Relaxed structures from a DFT study of (CH3)2NNH2 adsorbed on Ru(0001) precovered with 1.3 dmbd per nm²

They can include metastable forms and reference structures, such as a clean host or a free molecule. Learned potentials proposed many of the starting structures, and made any amorphous part.

A slab (C12H20Ru100), relaxed in rev-vdW-DF2 with the first 50 atoms held:
132
Lattice="13.5531 0 0 -6.7765 11.7373 0 0 0 25" pbc="T T F"
Ru 0 1.565 6
Ru 2.711 1.565 6
Ru 5.421 1.565 6
Ru 8.132 1.565 6
Ru 10.842 1.565 6
Ru -1.355 3.912 6
Ru 1.355 3.912 6
Ru 4.066 3.912 6
Ru 6.777 3.912 6
Ru 9.487 3.912 6
Ru -2.711 6.26 6
Ru 0 6.26 6
Ru 2.711 6.26 6
Ru 5.421 6.26 6
Ru 8.132 6.26 6
Ru -4.066 8.607 6
Ru -1.355 8.607 6
Ru 1.355 8.607 6
Ru 4.066 8.607 6
Ru 6.776 8.607 6
Ru -5.421 10.955 6
Ru -2.711 10.955 6
Ru 0 10.955 6
Ru 2.711 10.955 6
Ru 5.421 10.955 6
Ru 1.355 0.782 8.138
Ru 4.066 0.782 8.138
Ru 6.777 0.782 8.138
Ru 9.487 0.782 8.138
Ru 12.198 0.782 8.138
Ru 0 3.13 8.138
Ru 2.711 3.13 8.138
Ru 5.421 3.13 8.138
Ru 8.132 3.13 8.138
Ru 10.843 3.13 8.138
Ru -1.355 5.477 8.138
Ru 1.355 5.477 8.138
Ru 4.066 5.477 8.138
Ru 6.777 5.477 8.138
Ru 9.487 5.477 8.138
Ru -2.711 7.825 8.138
Ru 0 7.825 8.138
Ru 2.711 7.825 8.138
Ru 5.421 7.825 8.138
Ru 8.132 7.825 8.138
Ru -4.066 10.172 8.138
Ru -1.355 10.172 8.138
Ru 1.355 10.172 8.138
Ru 4.066 10.172 8.138
Ru 6.777 10.172 8.138
Ru -2.714 6.254 10.228
Ru -0.002 1.571 10.273
Ru 2.7 1.569 10.268
Ru 5.426 1.566 10.269
Ru 8.126 1.568 10.266
Ru 10.843 1.563 10.272
Ru -1.353 3.914 10.283
Ru 1.353 3.914 10.278
Ru 4.062 3.913 10.272
Ru 6.771 3.913 10.274
Ru 9.483 3.901 10.28
Ru -0.004 6.26 10.277
Ru 2.708 6.261 10.276
Ru 5.418 6.257 10.264
Ru 8.131 6.272 10.288
Ru -4.06 8.611 10.273
Ru -1.363 8.607 10.282
Ru 1.357 8.61 10.279
Ru 4.065 8.609 10.279
Ru 6.779 8.606 10.281
Ru -5.431 10.955 10.271
Ru -2.713 10.952 10.273
Ru 0 10.967 10.288
Ru 2.707 10.957 10.264
Ru 5.42 10.954 10.276
Ru 1.307 0.775 12.331
Ru 4.01 0.778 12.339
Ru 9.515 0.769 12.325
Ru 12.197 0.785 12.34
Ru -0.002 3.136 12.337
Ru 8.16 3.142 12.33
Ru 10.857 3.09 12.328
Ru 9.48 5.446 12.336
Ru 1.355 5.488 12.339
Ru 4.056 5.519 12.333
Ru 6.763 5.486 12.323
Ru 0.031 7.841 12.331
Ru 2.71 7.819 12.344
Ru 5.391 7.825 12.333
Ru -4.071 10.211 12.332
Ru -1.341 10.157 12.324
Ru 1.364 10.151 12.335
Ru 4.059 10.174 12.338
Ru 6.747 10.197 12.328
Ru 6.79 0.759 12.437
Ru 2.678 3.14 12.358
Ru 5.406 3.128 12.41
Ru -1.329 5.472 12.358
Ru -2.711 7.836 12.418
Ru 8.087 7.841 12.465
C 4.185 2.272 14.111
C -2.881 6.356 14.077
H 4.023 1.159 14.306
H 9.804 5.619 14.252
H 3.301 2.808 14.529
C 5.478 2.807 14.55
H -1.97 5.878 14.508
C -3.13 7.725 14.537
C 6.548 0.486 14.604
C 6.64 1.912 14.624
H 8.247 3.431 14.624
C 7.88 7.366 14.606
C -4.525 8.217 14.602
H -4.07 10.377 14.659
H 5.591 0.006 14.828
H 7.995 6.298 14.811
H 6.959 7.792 15.016
H 0.632 11.681 15.008
H 8.748 1.785 15.116
H 7.8 9.943 15.08
C 7.923 2.507 15.158
H 4.585 4.669 15.184
C -4.709 9.612 15.159
H 6.353 4.662 15.301
H -1.105 7.934 15.26
H -2.041 9.436 15.349
C 5.455 4.04 15.427
C -2.105 8.345 15.465
H 7.779 2.813 16.212
H -4.417 9.632 16.226
H 5.388 3.752 16.494
H -2.361 8.129 16.52

A slab (C12H20Ru100), relaxed in rev-vdW-DF2 with the first 50 atoms held:
132
Lattice="13.5531 0 0 -6.7765 11.7373 0 0 0 25" pbc="T T F"
Ru 0 1.565 6
Ru 2.711 1.565 6
Ru 5.421 1.565 6
Ru 8.132 1.565 6
Ru 10.842 1.565 6
Ru -1.355 3.912 6
Ru 1.355 3.912 6
Ru 4.066 3.912 6
Ru 6.777 3.912 6
Ru 9.487 3.912 6
Ru -2.711 6.26 6
Ru 0 6.26 6
Ru 2.711 6.26 6
Ru 5.421 6.26 6
Ru 8.132 6.26 6
Ru -4.066 8.607 6
Ru -1.355 8.607 6
Ru 1.355 8.607 6
Ru 4.066 8.607 6
Ru 6.776 8.607 6
Ru -5.421 10.955 6
Ru -2.711 10.955 6
Ru 0 10.955 6
Ru 2.711 10.955 6
Ru 5.421 10.955 6
Ru 1.355 0.782 8.138
Ru 4.066 0.782 8.138
Ru 6.777 0.782 8.138
Ru 9.487 0.782 8.138
Ru 12.198 0.782 8.138
Ru 0 3.13 8.138
Ru 2.711 3.13 8.138
Ru 5.421 3.13 8.138
Ru 8.132 3.13 8.138
Ru 10.843 3.13 8.138
Ru -1.355 5.477 8.138
Ru 1.355 5.477 8.138
Ru 4.066 5.477 8.138
Ru 6.777 5.477 8.138
Ru 9.487 5.477 8.138
Ru -2.711 7.825 8.138
Ru 0 7.825 8.138
Ru 2.711 7.825 8.138
Ru 5.421 7.825 8.138
Ru 8.132 7.825 8.138
Ru -4.066 10.172 8.138
Ru -1.355 10.172 8.138
Ru 1.355 10.172 8.138
Ru 4.066 10.172 8.138
Ru 6.777 10.172 8.138
Ru -0.001 10.952 10.234
Ru -0.004 1.57 10.272
Ru 2.705 1.568 10.252
Ru 5.43 1.557 10.28
Ru 8.128 1.566 10.272
Ru 10.847 1.567 10.278
Ru -1.354 3.914 10.272
Ru 1.35 3.915 10.284
Ru 4.06 3.92 10.273
Ru 6.788 3.914 10.282
Ru 9.49 3.914 10.284
Ru -2.715 6.266 10.272
Ru 0.005 6.258 10.274
Ru 2.711 6.264 10.268
Ru 5.426 6.263 10.26
Ru 8.128 6.267 10.274
Ru -4.068 8.607 10.273
Ru -1.359 8.595 10.274
Ru 1.357 8.611 10.282
Ru 4.077 8.599 10.278
Ru 6.77 8.605 10.267
Ru -5.413 10.971 10.273
Ru -2.711 10.96 10.291
Ru 2.708 10.954 10.285
Ru 5.414 10.962 10.269
Ru 1.338 0.817 12.333
Ru 9.524 0.8 12.338
Ru 12.202 0.786 12.339
Ru -0.006 3.128 12.34
Ru 8.166 3.14 12.334
Ru 10.838 3.134 12.341
Ru 2.689 3.154 12.339
Ru 5.408 3.168 12.342
Ru 6.785 5.445 12.336
Ru -1.36 5.482 12.338
Ru 1.365 5.483 12.34
Ru 4.029 5.498 12.318
Ru 9.509 5.457 12.333
Ru -2.669 7.804 12.331
Ru 0.004 7.782 12.335
Ru 2.69 7.829 12.331
Ru -4.068 10.191 12.349
Ru 4.04 10.193 12.326
Ru 6.797 10.23 12.338
Ru 6.805 0.766 12.434
Ru 5.393 7.829 12.433
Ru 8.133 7.847 12.408
Ru -1.366 10.136 12.35
Ru 1.388 10.167 12.355
Ru 4.077 0.804 12.455
C 4.32 2.237 14.149
C 8.001 9.321 14.123
C -0.169 11.037 14.089
H 5.174 3.011 14.248
H -1.026 10.264 14.227
H 7.117 10.013 14.322
C 6.22 0.646 14.502
C 4.733 0.894 14.522
C 7.827 7.929 14.547
H -4.649 9.815 14.542
H 3.425 2.654 14.645
H 6.996 5.216 14.595
C 6.474 7.368 14.619
C 5.283 8.157 14.603
H 0.74 10.603 14.561
H 5.338 9.226 14.83
H 4.385 7.678 15.002
H 5.311 5.603 15.091
C 6.351 5.953 15.134
H -3.661 7.766 15.16
H 9.013 6.233 15.257
H 8.133 1.131 15.401
H 6.96 2.461 15.45
C 8.915 7.319 15.404
H 2.846 0.365 15.453
C 7.067 1.368 15.53
H -2.702 10.81 15.521
C 3.921 0.161 15.572
H 6.691 5.909 16.186
H 8.709 7.503 16.477
H 4.224 0.494 16.583
H 6.763 1.072 16.552

A slab (C12H20Ru100), relaxed in rev-vdW-DF2 with the first 50 atoms held:
132
Lattice="13.5531 0 0 -6.7765 11.7373 0 0 0 25" pbc="T T F"
Ru 0 1.565 6
Ru 2.711 1.565 6
Ru 5.421 1.565 6
Ru 8.132 1.565 6
Ru 10.842 1.565 6
Ru -1.355 3.912 6
Ru 1.355 3.912 6
Ru 4.066 3.912 6
Ru 6.777 3.912 6
Ru 9.487 3.912 6
Ru -2.711 6.26 6
Ru 0 6.26 6
Ru 2.711 6.26 6
Ru 5.421 6.26 6
Ru 8.132 6.26 6
Ru -4.066 8.607 6
Ru -1.355 8.607 6
Ru 1.355 8.607 6
Ru 4.066 8.607 6
Ru 6.776 8.607 6
Ru -5.421 10.955 6
Ru -2.711 10.955 6
Ru 0 10.955 6
Ru 2.711 10.955 6
Ru 5.421 10.955 6
Ru 1.355 0.782 8.138
Ru 4.066 0.782 8.138
Ru 6.777 0.782 8.138
Ru 9.487 0.782 8.138
Ru 12.198 0.782 8.138
Ru 0 3.13 8.138
Ru 2.711 3.13 8.138
Ru 5.421 3.13 8.138
Ru 8.132 3.13 8.138
Ru 10.843 3.13 8.138
Ru -1.355 5.477 8.138
Ru 1.355 5.477 8.138
Ru 4.066 5.477 8.138
Ru 6.777 5.477 8.138
Ru 9.487 5.477 8.138
Ru -2.711 7.825 8.138
Ru 0 7.825 8.138
Ru 2.711 7.825 8.138
Ru 5.421 7.825 8.138
Ru 8.132 7.825 8.138
Ru -4.066 10.172 8.138
Ru -1.355 10.172 8.138
Ru 1.355 10.172 8.138
Ru 4.066 10.172 8.138
Ru 6.777 10.172 8.138
Ru 4.062 3.92 10.228
Ru 2.709 10.961 10.23
Ru -0.006 1.56 10.279
Ru 2.713 1.57 10.281
Ru 5.423 1.573 10.274
Ru 8.125 1.575 10.271
Ru 10.853 1.554 10.278
Ru -1.35 3.911 10.268
Ru 1.357 3.912 10.286
Ru 6.778 3.908 10.269
Ru 9.493 3.918 10.277
Ru -2.707 6.263 10.276
Ru -0.002 6.262 10.272
Ru 2.702 6.273 10.27
Ru 5.429 6.256 10.286
Ru 8.132 6.256 10.284
Ru -4.06 8.606 10.277
Ru -1.355 8.607 10.268
Ru 1.359 8.615 10.279
Ru 4.071 8.617 10.281
Ru 6.781 8.605 10.274
Ru 5.422 10.95 10.27
Ru -5.416 10.959 10.273
Ru -2.706 10.951 10.276
Ru 0.004 10.956 10.283
Ru 4.069 0.744 12.333
Ru 1.396 0.79 12.325
Ru 6.754 0.775 12.325
Ru 9.463 0.805 12.338
Ru 8.168 3.113 12.325
Ru 10.847 3.148 12.323
Ru 0.033 3.152 12.332
Ru -1.348 5.471 12.34
Ru 1.32 5.505 12.334
Ru 4.037 5.509 12.334
Ru 9.531 5.487 12.33
Ru -2.702 7.827 12.341
Ru 0.007 7.823 12.336
Ru 2.71 7.804 12.327
Ru 5.419 7.821 12.324
Ru 8.166 7.841 12.332
Ru 6.823 10.145 12.336
Ru -4.049 10.177 12.336
Ru -1.342 10.176 12.335
Ru 2.702 3.116 12.357
Ru 5.437 3.13 12.413
Ru 1.343 10.16 12.359
Ru 4.08 10.171 12.421
Ru 12.239 0.811 12.463
Ru 6.817 5.506 12.468
C 4.246 4.033 14.078
C 2.908 11.074 14.093
H 9.48 0.457 14.263
H 4.038 5.153 14.252
H 3.382 3.48 14.514
C 5.56 3.572 14.534
H 2.044 10.521 14.528
C 4.222 10.611 14.539
C 11.954 1.26 14.601
C 6.68 4.54 14.599
C 6.508 5.962 14.598
H 6.996 10.104 14.621
C 5.345 11.577 14.591
H 8.318 3.067 14.703
H 10.976 1.702 14.815
H 5.524 6.396 14.802
H 0.682 0.043 15.04
H -0.764 1.845 14.998
H 7.336 6.546 15.011
H 8.785 4.748 15.085
C 6.653 11.039 15.127
C 7.975 4.012 15.18
H 4.735 1.714 15.264
H 6.502 1.769 15.331
H 3.413 8.748 15.271
H 5.184 8.83 15.354
C 5.593 2.374 15.46
C 4.262 9.418 15.471
H 6.542 10.767 16.194
H 7.836 3.781 16.253
H 5.548 2.703 16.516
H 4.204 9.751 16.525

A slab (C12H20Ru100), relaxed in rev-vdW-DF2 with the first 50 atoms held:
132
Lattice="13.5531 0 0 -6.7765 11.7373 0 0 0 25" pbc="T T F"
Ru 0 1.565 6
Ru 2.711 1.565 6
Ru 5.421 1.565 6
Ru 8.132 1.565 6
Ru 10.842 1.565 6
Ru -1.355 3.912 6
Ru 1.355 3.912 6
Ru 4.066 3.912 6
Ru 6.777 3.912 6
Ru 9.487 3.912 6
Ru -2.711 6.26 6
Ru 0 6.26 6
Ru 2.711 6.26 6
Ru 5.421 6.26 6
Ru 8.132 6.26 6
Ru -4.066 8.607 6
Ru -1.355 8.607 6
Ru 1.355 8.607 6
Ru 4.066 8.607 6
Ru 6.776 8.607 6
Ru -5.421 10.955 6
Ru -2.711 10.955 6
Ru 0 10.955 6
Ru 2.711 10.955 6
Ru 5.421 10.955 6
Ru 1.355 0.782 8.138
Ru 4.066 0.782 8.138
Ru 6.777 0.782 8.138
Ru 9.487 0.782 8.138
Ru 12.198 0.782 8.138
Ru 0 3.13 8.138
Ru 2.711 3.13 8.138
Ru 5.421 3.13 8.138
Ru 8.132 3.13 8.138
Ru 10.843 3.13 8.138
Ru -1.355 5.477 8.138
Ru 1.355 5.477 8.138
Ru 4.066 5.477 8.138
Ru 6.777 5.477 8.138
Ru 9.487 5.477 8.138
Ru -2.711 7.825 8.138
Ru 0 7.825 8.138
Ru 2.711 7.825 8.138
Ru 5.421 7.825 8.138
Ru 8.132 7.825 8.138
Ru -4.066 10.172 8.138
Ru -1.355 10.172 8.138
Ru 1.355 10.172 8.138
Ru 4.066 10.172 8.138
Ru 6.777 10.172 8.138
Ru 0.003 1.569 10.285
Ru 2.714 1.565 10.281
Ru 5.424 1.564 10.273
Ru 8.129 1.566 10.28
Ru 10.834 1.576 10.276
Ru -1.357 3.92 10.267
Ru 1.354 3.916 10.266
Ru 4.064 3.912 10.27
Ru 6.777 3.912 10.271
Ru 9.493 3.915 10.271
Ru -2.709 6.261 10.271
Ru 0.004 6.258 10.266
Ru 2.7 6.252 10.28
Ru 5.421 6.254 10.287
Ru 8.131 6.263 10.279
Ru -4.074 8.611 10.275
Ru -1.357 8.616 10.269
Ru 1.363 8.615 10.261
Ru 4.068 8.606 10.273
Ru 6.774 8.61 10.271
Ru 2.717 10.947 10.285
Ru -5.419 10.954 10.274
Ru -2.71 10.956 10.274
Ru 0.002 10.958 10.275
Ru 5.414 10.953 10.266
Ru 1.386 0.794 12.348
Ru 4.074 0.786 12.341
Ru 6.779 0.781 12.339
Ru 9.46 0.808 12.332
Ru 12.201 0.827 12.337
Ru 0.004 3.125 12.334
Ru 2.74 3.108 12.325
Ru 5.42 3.134 12.339
Ru 8.141 3.134 12.341
Ru 10.812 3.12 12.332
Ru 4.08 5.463 12.329
Ru 6.79 5.465 12.339
Ru 9.446 5.47 12.334
Ru 2.703 7.828 12.314
Ru 5.425 7.781 12.339
Ru 8.148 7.805 12.331
Ru -0.012 7.882 12.344
Ru -4.021 10.154 12.331
Ru -1.361 10.218 12.339
Ru 1.334 10.178 12.332
Ru -1.359 5.492 12.402
Ru 1.39 5.488 12.43
Ru -2.732 7.853 12.356
Ru 4.034 10.175 12.431
Ru 6.782 10.187 12.409
C -1.24 6.996 14.109
C 6.659 11.65 14.127
H 12.543 0.591 14.322
H -0.352 7.681 14.316
H 0.786 0.409 14.544
H -0.289 2.882 14.517
C -1.082 5.602 14.539
H -2.142 7.502 14.526
H 5.654 7.528 14.541
C 6.489 10.255 14.545
C 0.261 5.021 14.606
C 1.468 5.79 14.604
C 5.138 9.689 14.612
C 3.944 10.474 14.607
H 1.419 6.855 14.85
H 3.995 11.54 14.845
H 2.353 5.29 15.008
H 3.048 9.989 15.005
H 1.393 3.229 15.07
C 0.359 3.594 15.092
H 3.983 7.915 15.078
C 5.022 8.265 15.102
H 11.256 3.922 15.236
H -3.148 5.472 15.154
H 7.685 8.559 15.232
H -5.002 10.103 15.168
C -2.179 5.005 15.393
C 7.578 9.642 15.399
H -0.018 3.524 16.13
H 5.39 8.196 16.143
H -1.969 5.176 16.467
H 7.364 9.805 16.473

A slab (C14H28N2Ru100), relaxed in rev-vdW-DF2 with the first 50 atoms held:
144
Lattice="13.5531 0 0 -6.7765 11.7373 0 0 0 25" pbc="T T F"
Ru 0 1.565 6
Ru 2.711 1.565 6
Ru 5.421 1.565 6
Ru 8.132 1.565 6
Ru 10.842 1.565 6
Ru -1.355 3.912 6
Ru 1.355 3.912 6
Ru 4.066 3.912 6
Ru 6.777 3.912 6
Ru 9.487 3.912 6
Ru -2.711 6.26 6
Ru 0 6.26 6
Ru 2.711 6.26 6
Ru 5.421 6.26 6
Ru 8.132 6.26 6
Ru -4.066 8.607 6
Ru -1.355 8.607 6
Ru 1.355 8.607 6
Ru 4.066 8.607 6
Ru 6.776 8.607 6
Ru -5.421 10.955 6
Ru -2.711 10.955 6
Ru 0 10.955 6
Ru 2.711 10.955 6
Ru 5.421 10.955 6
Ru 1.355 0.782 8.138
Ru 4.066 0.782 8.138
Ru 6.777 0.782 8.138
Ru 9.487 0.782 8.138
Ru 12.198 0.782 8.138
Ru 0 3.13 8.138
Ru 2.711 3.13 8.138
Ru 5.421 3.13 8.138
Ru 8.132 3.13 8.138
Ru 10.843 3.13 8.138
Ru -1.355 5.477 8.138
Ru 1.355 5.477 8.138
Ru 4.066 5.477 8.138
Ru 6.777 5.477 8.138
Ru 9.487 5.477 8.138
Ru -2.711 7.825 8.138
Ru 0 7.825 8.138
Ru 2.711 7.825 8.138
Ru 5.421 7.825 8.138
Ru 8.132 7.825 8.138
Ru -4.066 10.172 8.138
Ru -1.355 10.172 8.138
Ru 1.355 10.172 8.138
Ru 4.066 10.172 8.138
Ru 6.777 10.172 8.138
Ru 1.349 8.605 10.236
Ru -2.718 10.957 10.249
Ru 0 1.569 10.269
Ru 2.712 1.569 10.28
Ru 5.418 1.572 10.27
Ru 8.143 1.563 10.28
Ru 10.844 1.572 10.284
Ru -1.363 3.918 10.266
Ru 1.359 3.911 10.276
Ru 4.07 3.917 10.264
Ru 6.78 3.916 10.255
Ru 9.486 3.921 10.276
Ru -0.003 6.249 10.275
Ru -2.711 6.26 10.271
Ru 2.71 6.26 10.28
Ru 5.433 6.252 10.279
Ru 8.126 6.258 10.275
Ru -4.06 8.622 10.272
Ru -1.354 8.613 10.293
Ru 4.066 8.605 10.278
Ru 6.774 8.617 10.29
Ru 0.008 10.946 10.279
Ru -5.429 10.953 10.27
Ru 2.708 10.956 10.259
Ru 5.425 10.952 10.271
Ru 1.396 0.81 12.308
Ru 4.047 0.806 12.339
Ru 6.773 0.82 12.344
Ru 9.495 0.794 12.325
Ru 0 3.149 12.334
Ru 2.721 3.136 12.341
Ru 8.139 3.099 12.325
Ru 10.855 3.122 12.337
Ru 5.387 3.151 12.317
Ru 1.36 5.433 12.335
Ru -1.317 5.452 12.334
Ru 4.045 5.484 12.332
Ru -2.71 7.843 12.346
Ru 5.384 7.826 12.319
Ru 8.162 7.874 12.343
Ru -4.061 10.194 12.325
Ru 4.043 10.16 12.306
Ru 12.208 0.776 12.376
Ru 6.75 5.47 12.447
Ru 9.49 5.497 12.414
Ru -0.013 7.787 12.353
Ru 2.741 7.82 12.353
Ru 6.767 10.193 12.409
Ru -1.357 10.195 12.453
Ru 1.391 10.154 12.464
C 9.339 6.939 14.139
C 1.145 8.682 14.112
C -1.124 11.639 14.141
H 0.283 7.91 14.233
H 6.512 0.665 14.251
H 8.46 7.642 14.318
N 12.405 0.281 14.488
C 0.754 10.031 14.515
C -0.731 10.286 14.516
H 4.758 0.33 14.632
C 7.766 5.016 14.621
C 9.134 5.55 14.552
C 6.594 5.834 14.606
H -3.31 7.42 14.567
H 2.041 8.242 14.597
H 8.262 2.863 14.681
N 6.468 10.801 14.654
H 11.452 0.072 14.816
H 1.429 0.267 14.798
H 6.681 6.903 14.819
H 4.822 9.509 14.934
H 5.681 5.385 15.006
H 12.792 1.048 15.057
H 6.57 3.275 15.1
C 7.611 3.617 15.178
H -2.368 5.355 15.198
H 10.281 3.837 15.271
C 10.199 4.923 15.427
H -2.629 9.765 15.422
H -5.174 10.328 15.372
C -5.849 11.195 15.357
H 8.284 0.099 15.475
H -1.403 8.478 15.527
C 5.734 9.814 15.471
H 2.633 10.459 15.494
H 6.374 8.929 15.586
C -1.555 9.567 15.565
C 1.573 10.741 15.575
H 7.901 3.612 16.247
H -6.077 11.523 16.39
H 9.977 5.103 16.497
H 5.493 10.231 16.468
H -1.273 9.911 16.58
H 1.219 10.468 16.589

A slab (C14H28N2Ru100), relaxed in rev-vdW-DF2 with the first 50 atoms held:
144
Lattice="13.5531 0 0 -6.7765 11.7373 0 0 0 25" pbc="T T F"
Ru 0 1.565 6
Ru 2.711 1.565 6
Ru 5.421 1.565 6
Ru 8.132 1.565 6
Ru 10.842 1.565 6
Ru -1.355 3.912 6
Ru 1.355 3.912 6
Ru 4.066 3.912 6
Ru 6.777 3.912 6
Ru 9.487 3.912 6
Ru -2.711 6.26 6
Ru 0 6.26 6
Ru 2.711 6.26 6
Ru 5.421 6.26 6
Ru 8.132 6.26 6
Ru -4.066 8.607 6
Ru -1.355 8.607 6
Ru 1.355 8.607 6
Ru 4.066 8.607 6
Ru 6.776 8.607 6
Ru -5.421 10.955 6
Ru -2.711 10.955 6
Ru 0 10.955 6
Ru 2.711 10.955 6
Ru 5.421 10.955 6
Ru 1.355 0.782 8.138
Ru 4.066 0.782 8.138
Ru 6.777 0.782 8.138
Ru 9.487 0.782 8.138
Ru 12.198 0.782 8.138
Ru 0 3.13 8.138
Ru 2.711 3.13 8.138
Ru 5.421 3.13 8.138
Ru 8.132 3.13 8.138
Ru 10.843 3.13 8.138
Ru -1.355 5.477 8.138
Ru 1.355 5.477 8.138
Ru 4.066 5.477 8.138
Ru 6.777 5.477 8.138
Ru 9.487 5.477 8.138
Ru -2.711 7.825 8.138
Ru 0 7.825 8.138
Ru 2.711 7.825 8.138
Ru 5.421 7.825 8.138
Ru 8.132 7.825 8.138
Ru -4.066 10.172 8.138
Ru -1.355 10.172 8.138
Ru 1.355 10.172 8.138
Ru 4.066 10.172 8.138
Ru 6.777 10.172 8.138
Ru -1.352 8.607 10.238
Ru -5.423 10.959 10.245
Ru 0.006 1.563 10.283
Ru 2.71 1.572 10.274
Ru 5.434 1.569 10.274
Ru 8.134 1.568 10.275
Ru 10.837 1.562 10.267
Ru -1.356 3.908 10.274
Ru 1.357 3.915 10.274
Ru 4.072 3.917 10.282
Ru 6.766 3.917 10.285
Ru 9.487 3.914 10.274
Ru -2.719 6.243 10.26
Ru 0.003 6.269 10.274
Ru 2.715 6.254 10.261
Ru 5.417 6.258 10.27
Ru 8.136 6.263 10.278
Ru -4.061 8.617 10.278
Ru 1.352 8.614 10.287
Ru 4.061 8.612 10.276
Ru 6.791 8.619 10.273
Ru -2.699 10.947 10.277
Ru 5.419 10.947 10.274
Ru -0.005 10.956 10.271
Ru 2.707 10.969 10.282
Ru 1.374 0.785 12.339
Ru 6.768 0.782 12.324
Ru 12.247 0.761 12.343
Ru 2.698 3.144 12.322
Ru 5.421 3.125 12.337
Ru 8.088 3.153 12.342
Ru -1.341 5.485 12.32
Ru 1.305 5.476 12.309
Ru 6.796 5.496 12.329
Ru 9.475 5.504 12.327
Ru -2.716 7.786 12.346
Ru 0.01 7.814 12.349
Ru 8.121 7.813 12.337
Ru 5.484 7.865 12.306
Ru 1.362 10.178 12.331
Ru 4.081 10.158 12.33
Ru 6.758 10.155 12.335
Ru 4.074 0.834 12.353
Ru 9.477 0.755 12.431
Ru 0.039 3.135 12.357
Ru 10.855 3.132 12.408
Ru 4.061 5.482 12.403
Ru 2.723 7.811 12.382
Ru -4.055 10.198 12.437
Ru -1.329 10.152 12.467
C 12.094 2.286 14.121
C -1.587 8.702 14.127
C -3.859 11.654 14.131
H -2.446 7.93 14.237
H 3.769 0.683 14.266
H 12.229 1.177 14.333
H -0.563 2.81 14.526
C 10.816 2.867 14.547
N 3.171 7.385 14.487
C -1.984 10.049 14.519
C -3.47 10.297 14.505
H 2.011 0.335 14.615
C 9.688 0.579 14.609
C 9.635 2.009 14.628
H 8.06 3.566 14.607
N 3.744 6.02 14.619
H -0.692 8.267 14.615
H 3.905 8.067 14.728
H 10.629 0.074 14.847
H 1.791 5.211 14.76
H 5.706 6.742 14.94
H 8.81 0.068 15.016
H 7.525 1.933 15.119
H -1.799 4.721 15.125
H 2.386 7.495 15.146
C 8.365 2.639 15.151
H 9.987 4.77 15.227
H 3.109 4.142 15.299
C 2.748 5.178 15.31
C 10.864 4.125 15.386
C 4.979 6.077 15.433
H -4.203 8.469 15.437
H -5.383 9.793 15.391
H 5.523 0.128 15.474
H 5.406 5.065 15.458
C -4.315 9.56 15.525
H -0.094 10.52 15.466
C -1.161 10.772 15.567
H 8.517 2.958 16.201
H 2.606 5.528 16.352
H 10.918 3.873 16.464
H 4.752 6.425 16.458
H -4.019 9.853 16.552
H -1.494 10.487 16.584
